Relaxed structures: Pnma GeSe(100) on P63/mmc GaS(0001)

5 cells of GeSe(100) on 8 of GaS(0001), with [011] along [1-100]; the film is strained by +4.5% and −1.9% in the plane and −0.7% along its normal. The learned potential PET-MAD placed the film on the substrate, for up to three pairs of terminations. DFT then relaxed up to 6 Å on each side of the interface, with the rest of the substrate held and the rest of the film rigid, and the same atoms of each slab alone.

The interface (48 Ga, 50 Ge, 48 S and 50 Se atoms), relaxed in r2SCAN+rVV10:
196
Lattice="0 6.198 0 -14.3136 0 0 0 0 61.44" pbc="T T F"
S -10.735 2.069 6.777
S -7.157 2.069 6.777
S -3.578 2.069 6.777
S 0 2.069 6.777
S -12.524 5.168 6.777
S -8.946 5.168 6.777
S -5.368 5.168 6.777
S -1.789 5.168 6.777
Ga -12.524 1.036 7.857
Ga -8.946 1.036 7.857
Ga -5.368 1.036 7.857
Ga -1.789 1.036 7.857
Ga -10.735 4.135 7.857
Ga -7.157 4.135 7.857
Ga -3.579 4.135 7.857
Ga 0 4.135 7.857
Ga -12.522 1.032 10.303
Ga -8.944 1.032 10.303
Ga -5.366 1.032 10.303
Ga -1.787 1.032 10.303
Ga -14.312 4.131 10.303
Ga -10.733 4.131 10.303
Ga -7.155 4.131 10.303
Ga -3.576 4.131 10.303
S -10.735 2.066 11.379
S -7.157 2.066 11.379
S -3.578 2.066 11.379
S 0 2.066 11.379
S -12.524 5.165 11.379
S -8.946 5.165 11.379
S -5.368 5.165 11.379
S -1.789 5.165 11.379
S -12.524 1.033 14.53
S -8.946 1.033 14.53
S -5.368 1.033 14.53
S -1.789 1.033 14.53
S -10.735 4.132 14.53
S -7.157 4.132 14.53
S -3.578 4.132 14.53
S 0 4.132 14.53
Ga -10.735 2.066 15.604
Ga -7.157 2.066 15.604
Ga -3.578 2.066 15.604
Ga 0 2.066 15.604
Ga -12.524 5.165 15.604
Ga -8.946 5.165 15.604
Ga -5.368 5.165 15.604
Ga -1.789 5.165 15.604
Ga -10.735 2.066 18.041
Ga -7.157 2.066 18.041
Ga -3.578 2.066 18.041
Ga 0 2.066 18.041
Ga -12.524 5.165 18.041
Ga -8.946 5.165 18.041
Ga -5.368 5.165 18.041
Ga -1.789 5.165 18.041
S -12.524 1.033 19.115
S -8.946 1.033 19.115
S -5.368 1.033 19.115
S -1.789 1.033 19.115
S -10.735 4.132 19.115
S -7.157 4.132 19.115
S -3.578 4.132 19.115
S 0 4.132 19.115
S -10.735 2.066 22.266
S -7.157 2.066 22.266
S -3.578 2.066 22.266
S 0 2.066 22.266
S -12.524 5.165 22.266
S -8.946 5.165 22.266
S -5.368 5.165 22.266
S -1.789 5.165 22.266
Ga -12.526 1.032 23.341
Ga -8.944 1.033 23.335
Ga -5.367 1.034 23.336
Ga -1.789 1.032 23.343
Ga -10.738 4.132 23.336
Ga -7.156 4.132 23.337
Ga -3.577 4.133 23.34
Ga -0.001 4.131 23.342
Ga -12.533 1.022 25.781
Ga -8.934 1.033 25.768
Ga -5.37 1.042 25.77
Ga -1.785 1.032 25.785
Ga -10.744 4.128 25.773
Ga -7.155 4.13 25.772
Ga -3.574 4.138 25.78
Ga -0.004 4.126 25.783
S -10.728 2.054 26.837
S -8.951 5.16 26.834
S -5.368 5.176 26.841
S -7.155 2.069 26.853
S -3.581 2.071 26.851
S 0 2.062 26.864
S -12.528 5.155 26.86
S -1.787 5.166 26.865
Ge -5.356 1.112 30.138
Ge -2.515 3.612 30.136
Ge -13.941 6.123 30.111
Ge -11.116 2.441 30.178
Ge -8.224 4.901 30.207
Se -2.816 1.048 30.342
Se -14.283 3.578 30.333
Se -11.398 6.074 30.347
Se -8.573 2.35 30.356
Se -5.686 4.77 30.412
Se -14.269 0.469 32.569
Se -5.687 1.677 32.589
Se -11.422 2.964 32.636
Se -2.809 4.148 32.597
Se -8.556 5.433 32.656
Ge -2.485 0.51 32.817
Ge -8.216 1.788 32.833
Ge -13.957 3.024 32.82
Ge -11.092 5.521 32.837
Ge -5.338 4.222 32.873
Ge -4.637 0.171 35.566
Ge -10.362 1.411 35.566
Ge -1.774 2.65 35.566
Ge -7.5 3.89 35.566
Ge -13.225 5.129 35.566
Se -7.153 0.241 35.854
Se -12.879 1.481 35.854
Se -4.29 2.721 35.854
Se -10.016 3.96 35.854
Se -1.428 5.2 35.854
Se -10.013 0.864 38.046
Se -1.425 2.104 38.046
Se -7.15 3.343 38.046
Se -12.875 4.583 38.046
Se -4.287 5.822 38.046
Ge -7.498 0.795 38.334
Ge -13.224 2.034 38.334
Ge -4.636 3.274 38.334
Ge -10.361 4.513 38.334
Ge -1.773 5.753 38.334
Ge -5.389 1.124 40.982
Ge -11.114 2.364 40.982
Ge -2.526 3.603 40.982
Ge -8.252 4.843 40.982
Ge -13.977 6.082 40.982
Se -2.874 1.051 41.268
Se -8.599 2.291 41.268
Se -0.011 3.53 41.268
Se -5.737 4.77 41.268
Se -11.462 6.01 41.268
Se -0.009 0.433 43.46
Se -5.735 1.672 43.46
Se -11.46 2.912 43.46
Se -2.872 4.152 43.46
Se -8.597 5.391 43.46
Ge -2.524 0.506 43.747
Ge -8.249 1.745 43.747
Ge -13.975 2.985 43.747
Ge -5.386 4.225 43.747
Ge -11.112 5.464 43.747
Ge -4.637 0.171 46.395
Ge -10.362 1.411 46.395
Ge -1.774 2.65 46.395
Ge -7.5 3.89 46.395
Ge -13.225 5.129 46.395
Se -7.153 0.241 46.683
Se -12.879 1.481 46.683
Se -4.29 2.721 46.683
Se -10.016 3.96 46.683
Se -1.428 5.2 46.683
Se -10.013 0.864 48.876
Se -1.425 2.104 48.876
Se -7.15 3.343 48.876
Se -12.875 4.583 48.876
Se -4.287 5.822 48.876
Ge -7.498 0.795 49.163
Ge -13.224 2.034 49.163
Ge -4.636 3.274 49.163
Ge -10.361 4.513 49.163
Ge -1.773 5.753 49.163
Ge -5.322 1.17 51.922
Ge -11.047 2.41 51.922
Ge -2.459 3.649 51.922
Ge -8.184 4.889 51.922
Ge -13.91 6.128 51.922
Se -2.8 1.095 52.167
Se -8.526 2.335 52.167
Se -14.251 3.574 52.167
Se -5.663 4.814 52.167
Se -11.389 6.053 52.167
Se -14.253 0.493 54.381
Se -5.665 1.732 54.381
Se -11.39 2.972 54.381
Se -2.802 4.212 54.381
Se -8.527 5.451 54.381
Ge -2.474 0.561 54.622
Ge -8.2 1.801 54.622
Ge -13.925 3.04 54.622
Ge -5.337 4.28 54.622
Ge -11.062 5.52 54.622

The strained slab of Pnma GeSe(100) alone (50 Ge and 50 Se atoms), relaxed in r2SCAN+rVV10:
100
Lattice="0 6.198 0 -14.3136 0 0 0 0 38.4" pbc="T T F"
Ge -5.372 1.178 6.97
Ge -11.098 2.417 6.973
Ge -2.51 3.659 6.972
Ge -8.235 4.895 6.971
Ge -13.962 6.137 6.97
Se -2.837 1.114 7.191
Se -8.563 2.351 7.191
Se -14.289 3.592 7.192
Se -5.699 4.831 7.19
Se -11.427 6.07 7.191
Se -14.285 0.478 9.422
Se -5.696 1.717 9.423
Se -11.42 2.956 9.426
Se -2.831 4.197 9.425
Se -8.558 5.435 9.424
Ge -2.5 0.551 9.661
Ge -8.226 1.79 9.662
Ge -13.95 3.03 9.662
Ge -5.361 4.269 9.66
Ge -11.088 5.509 9.661
Ge -4.66 0.17 12.403
Ge -10.385 1.409 12.403
Ge -1.797 2.649 12.403
Ge -7.522 3.889 12.403
Ge -13.248 5.128 12.403
Se -7.176 0.24 12.692
Se -12.901 1.48 12.692
Se -4.313 2.72 12.692
Se -10.039 3.959 12.692
Se -1.45 5.199 12.692
Se -10.035 0.863 14.884
Se -1.447 2.103 14.884
Se -7.173 3.342 14.884
Se -12.898 4.582 14.884
Se -4.31 5.821 14.884
Ge -7.521 0.794 15.171
Ge -13.247 2.033 15.171
Ge -4.658 3.273 15.171
Ge -10.384 4.512 15.171
Ge -1.796 5.752 15.171
Ge -5.412 1.123 17.82
Ge -11.137 2.363 17.82
Ge -2.549 3.602 17.82
Ge -8.274 4.842 17.82
Ge -14 6.081 17.82
Se -2.897 1.05 18.105
Se -8.622 2.29 18.105
Se -0.034 3.529 18.105
Se -5.759 4.769 18.105
Se -11.485 6.008 18.105
Se -0.032 0.432 20.298
Se -5.757 1.671 20.298
Se -11.483 2.911 20.298
Se -2.895 4.151 20.298
Se -8.62 5.39 20.298
Ge -2.546 0.505 20.585
Ge -8.272 1.744 20.585
Ge -13.997 2.984 20.585
Ge -5.409 4.223 20.585
Ge -11.134 5.463 20.585
Ge -4.66 0.17 23.232
Ge -10.385 1.409 23.232
Ge -1.797 2.649 23.232
Ge -7.522 3.889 23.232
Ge -13.248 5.128 23.232
Se -7.176 0.24 23.521
Se -12.901 1.48 23.521
Se -4.313 2.72 23.521
Se -10.039 3.959 23.521
Se -1.45 5.199 23.521
Se -10.035 0.863 25.713
Se -1.447 2.103 25.713
Se -7.173 3.342 25.713
Se -12.898 4.582 25.713
Se -4.31 5.821 25.713
Ge -7.521 0.794 26.001
Ge -13.247 2.033 26.001
Ge -4.658 3.273 26.001
Ge -10.384 4.512 26.001
Ge -1.796 5.752 26.001
Ge -5.345 1.169 28.76
Ge -11.07 2.408 28.76
Ge -2.482 3.648 28.76
Ge -8.207 4.888 28.76
Ge -13.933 6.127 28.76
Se -2.823 1.094 29.005
Se -8.549 2.333 29.005
Se -14.274 3.573 29.005
Se -5.686 4.813 29.005
Se -11.411 6.052 29.005
Se -14.276 0.492 31.218
Se -5.687 1.731 31.218
Se -11.413 2.971 31.218
Se -2.825 4.21 31.218
Se -8.55 5.45 31.218
Ge -2.497 0.56 31.46
Ge -8.222 1.8 31.46
Ge -13.948 3.039 31.46
Ge -5.36 4.279 31.46
Ge -11.085 5.518 31.46
